Relaxed structures: I4/mcm Mo5Ge3(100) on Pnma Sr2Si(100)

2 cells of Mo5Ge3(100) on 2 of Sr2Si(100), with [001] along [001]; the film is strained by +4.2% and −3.5% in the plane and −0.1% along its normal. The learned potential PET-MAD placed the film on the substrate, for up to three pairs of terminations. DFT then relaxed up to 6 Å on each side of the interface, with the rest of the substrate held and the rest of the film rigid, and the same atoms of each slab alone.

The interface (36 Ge, 60 Mo, 24 Si and 48 Sr atoms), relaxed in r2SCAN+rVV10:
168
Lattice="0 9.5599 0 -10.2409 0 0 0 0 53.76" pbc="T T F"
Sr -8.96 7.679 7.426
Sr -3.839 7.679 7.426
Sr -8.963 3.753 7.919
Sr -3.842 3.753 7.919
Si -6.396 5.834 8.689
Si -1.276 5.834 8.689
Si -8.959 0.947 9.112
Si -3.839 0.947 9.112
Sr -6.398 8.96 9.769
Sr -1.278 8.96 9.769
Sr -6.395 3.102 10.75
Sr -1.274 3.102 10.75
Sr -8.954 6.441 11.094
Sr -3.834 6.441 11.094
Sr -8.962 0.728 12.264
Sr -3.841 0.728 12.264
Si -8.961 3.799 13.029
Si -3.84 3.799 13.029
Si -6.4 8.579 12.972
Si -1.28 8.579 12.972
Sr -6.4 5.524 13.794
Sr -1.28 5.524 13.794
Sr -6.4 1.676 14.868
Sr -1.28 1.676 14.868
Sr -8.961 7.883 15.178
Sr -3.84 7.883 15.178
Sr -8.961 4.036 16.253
Sr -3.84 4.036 16.253
Si -6.4 5.761 17.018
Si -1.28 5.761 17.018
Si -8.961 0.981 17.074
Si -3.84 0.981 17.074
Sr -6.4 8.816 17.839
Sr -1.28 8.816 17.839
Sr -6.4 3.103 18.914
Sr -1.28 3.103 18.914
Sr -8.961 6.456 19.224
Sr -3.84 6.456 19.224
Sr -8.961 0.744 20.298
Sr -3.84 0.744 20.298
Si -8.961 3.799 21.12
Si -3.84 3.799 21.12
Si -6.4 8.579 21.063
Si -1.28 8.579 21.063
Sr -6.4 5.524 21.884
Sr -1.28 5.524 21.884
Sr -6.4 1.676 22.959
Sr -1.28 1.676 22.959
Sr -8.961 7.883 23.269
Sr -3.84 7.883 23.269
Sr -8.961 4.036 24.343
Sr -3.84 4.036 24.343
Si -6.4 5.761 25.108
Si -1.28 5.761 25.108
Si -8.961 0.981 25.165
Si -3.84 0.981 25.165
Sr -6.285 8.84 26.007
Sr -1.56 8.592 26.171
Sr -1.402 3.009 26.663
Sr -6.264 3.067 27.038
Sr -8.952 6.256 27.157
Sr -9.076 0.551 28.131
Si -9.239 3.55 28.518
Sr -4.656 6.994 28.997
Sr -3.38 1.039 29.143
Si -1.236 8.3 29.578
Si -6.421 0.177 29.699
Si -4.127 3.99 29.691
Sr -1.262 5.137 29.764
Sr -7.15 3.457 30.54
Sr -9.896 1.172 31.319
Sr -8.362 7.394 31.289
Mo -2.65 7.828 31.738
Mo -5.038 0.553 31.805
Mo -3.181 3.06 31.936
Mo -4.543 5.296 31.924
Ge -5.413 7.67 32.513
Ge -2.342 0.693 32.569
Ge -2.036 5.408 32.676
Ge -5.571 2.948 32.823
Mo -1.178 3.016 33.614
Mo -6.547 5.39 33.606
Mo -1.14 7.814 33.615
Mo -6.593 0.581 33.659
Ge -8.981 4.208 33.752
Ge -8.986 8.983 34.055
Ge -8.972 1.842 34.307
Ge -8.98 6.566 34.317
Mo -3.865 8.965 34.347
Mo -3.873 1.796 34.43
Mo -3.823 4.205 34.419
Mo -3.802 6.588 34.365
Mo -1.084 0.625 35.026
Mo -6.62 7.762 35.025
Mo -6.669 3.018 35.097
Mo -1.048 5.394 35.068
Ge -5.591 0.593 36.019
Ge -2.112 2.998 36.018
Ge -5.571 5.403 36
Ge -2.114 7.802 36.007
Mo -9.722 3.04 36.539
Mo -8.213 5.358 36.545
Mo -8.208 0.592 36.553
Mo -9.739 7.807 36.556
Mo -4.689 7.776 36.947
Mo -3.011 0.613 36.961
Mo -4.708 3.007 36.975
Mo -2.992 5.401 36.971
Ge -0.458 0.615 37.549
Ge -7.246 3.002 37.547
Ge -0.458 5.395 37.549
Ge -7.246 7.782 37.547
Mo -6.218 0.618 38.468
Mo -1.49 2.997 38.466
Mo -6.218 5.397 38.468
Mo -1.49 7.777 38.466
Mo -8.969 1.81 39.216
Ge -3.856 1.81 39.217
Mo -8.97 4.2 39.211
Ge -3.854 4.2 39.208
Mo -8.969 6.59 39.216
Ge -3.856 6.59 39.217
Mo -8.97 8.98 39.211
Ge -3.854 8.979 39.208
Mo -1.487 0.608 39.958
Mo -6.217 3.01 39.958
Mo -1.487 5.387 39.958
Mo -6.217 7.79 39.958
Ge -7.244 0.611 40.878
Ge -0.459 3.006 40.876
Ge -7.244 5.39 40.878
Ge -0.459 7.786 40.876
Mo -3.035 3.006 41.45
Mo -3.035 7.786 41.45
Mo -4.671 0.612 41.454
Mo -4.671 5.391 41.454
Mo -9.707 0.611 41.884
Mo -8.24 3.003 41.889
Mo -9.707 5.391 41.884
Mo -8.24 7.783 41.889
Ge -2.107 0.617 42.41
Ge -5.597 3.003 42.412
Ge -2.107 5.396 42.41
Ge -5.597 7.783 42.412
Mo -6.644 0.613 43.406
Mo -1.063 3.007 43.406
Mo -6.644 5.393 43.406
Mo -1.063 7.787 43.406
Mo -3.849 1.81 44.07
Mo -3.851 4.201 44.069
Mo -3.849 6.59 44.07
Mo -3.851 8.981 44.069
Ge -8.975 1.81 44.307
Ge -8.968 4.2 44.329
Ge -8.975 6.59 44.307
Ge -8.968 8.98 44.329
Mo -1.113 0.611 44.762
Mo -6.596 3.001 44.761
Mo -1.113 5.391 44.762
Mo -6.596 7.781 44.761
Ge -5.729 0.614 45.88
Ge -1.975 3.003 45.882
Ge -5.729 5.394 45.88
Ge -1.975 7.783 45.882
Mo -3.166 0.616 46.379
Mo -4.537 3.006 46.377
Mo -3.166 5.396 46.379
Mo -4.537 7.786 46.377

The strained slab of I4/mcm Mo5Ge3(100) alone (36 Ge and 60 Mo atoms), relaxed in r2SCAN+rVV10:
96
Lattice="0 9.5599 0 -10.2409 0 0 0 0 28" pbc="T T F"
Mo -4.626 0.609 6.867
Mo -3.116 3.006 6.867
Mo -4.623 5.387 6.866
Mo -3.114 7.785 6.867
Ge -1.963 0.62 7.264
Ge -5.78 2.994 7.262
Ge -1.959 5.399 7.263
Ge -5.777 7.773 7.263
Mo -6.58 0.596 8.469
Mo -1.159 3.017 8.47
Mo -6.58 5.376 8.47
Mo -1.158 7.797 8.47
Ge -8.989 4.194 8.743
Ge -8.99 8.977 8.744
Ge -8.991 1.81 9.033
Ge -8.99 6.584 9.031
Mo -3.87 1.807 9.132
Mo -3.87 4.197 9.14
Mo -3.87 6.587 9.132
Mo -3.87 8.977 9.141
Mo -1.081 0.602 9.826
Mo -6.656 3.012 9.825
Mo -1.084 5.381 9.827
Mo -6.659 7.791 9.824
Ge -5.577 0.617 10.812
Ge -2.163 2.996 10.813
Ge -5.577 5.397 10.813
Ge -2.163 7.776 10.812
Mo -8.21 0.585 11.325
Mo -9.771 3.029 11.329
Mo -8.21 5.364 11.327
Mo -9.771 7.808 11.327
Mo -3.035 0.608 11.759
Mo -4.703 3.005 11.76
Mo -3.036 5.388 11.76
Mo -4.705 7.785 11.758
Ge -0.475 0.613 12.337
Ge -7.263 3 12.335
Ge -0.475 5.393 12.337
Ge -7.263 7.78 12.335
Mo -6.235 0.616 13.256
Mo -1.507 2.995 13.254
Mo -6.235 5.395 13.256
Mo -1.507 7.775 13.254
Mo -8.986 1.808 14.004
Ge -3.874 1.807 14.005
Mo -8.987 4.198 13.999
Ge -3.872 4.197 13.996
Mo -8.986 6.588 14.004
Ge -3.874 6.587 14.005
Mo -8.987 8.978 13.999
Ge -3.872 8.977 13.996
Mo -1.504 0.605 14.746
Mo -6.234 3.007 14.746
Mo -1.504 5.385 14.746
Mo -6.234 7.787 14.746
Ge -7.261 0.608 15.666
Ge -0.476 3.004 15.664
Ge -7.261 5.388 15.666
Ge -0.476 7.784 15.664
Mo -4.688 0.609 16.242
Mo -3.052 3.004 16.238
Mo -4.688 5.389 16.242
Mo -3.052 7.783 16.238
Mo -9.724 0.609 16.672
Mo -8.257 3.001 16.677
Mo -9.724 5.389 16.672
Mo -8.257 7.781 16.677
Ge -2.124 0.614 17.198
Ge -5.614 3.001 17.2
Ge -2.124 5.394 17.198
Ge -5.614 7.781 17.2
Mo -6.662 0.611 18.194
Mo -1.08 3.005 18.194
Mo -6.662 5.391 18.194
Mo -1.08 7.785 18.194
Mo -3.866 1.808 18.858
Mo -3.869 4.199 18.857
Mo -3.866 6.588 18.858
Mo -3.869 8.979 18.857
Ge -8.992 1.808 19.095
Ge -8.985 4.198 19.117
Ge -8.992 6.588 19.095
Ge -8.985 8.978 19.117
Mo -1.13 0.609 19.55
Mo -6.614 2.999 19.549
Mo -1.13 5.389 19.55
Mo -6.614 7.779 19.549
Ge -5.746 0.612 20.668
Ge -1.993 3.001 20.67
Ge -5.746 5.391 20.668
Ge -1.993 7.781 20.67
Mo -3.183 0.614 21.166
Mo -4.555 3.004 21.165
Mo -3.183 5.394 21.166
Mo -4.555 7.784 21.165
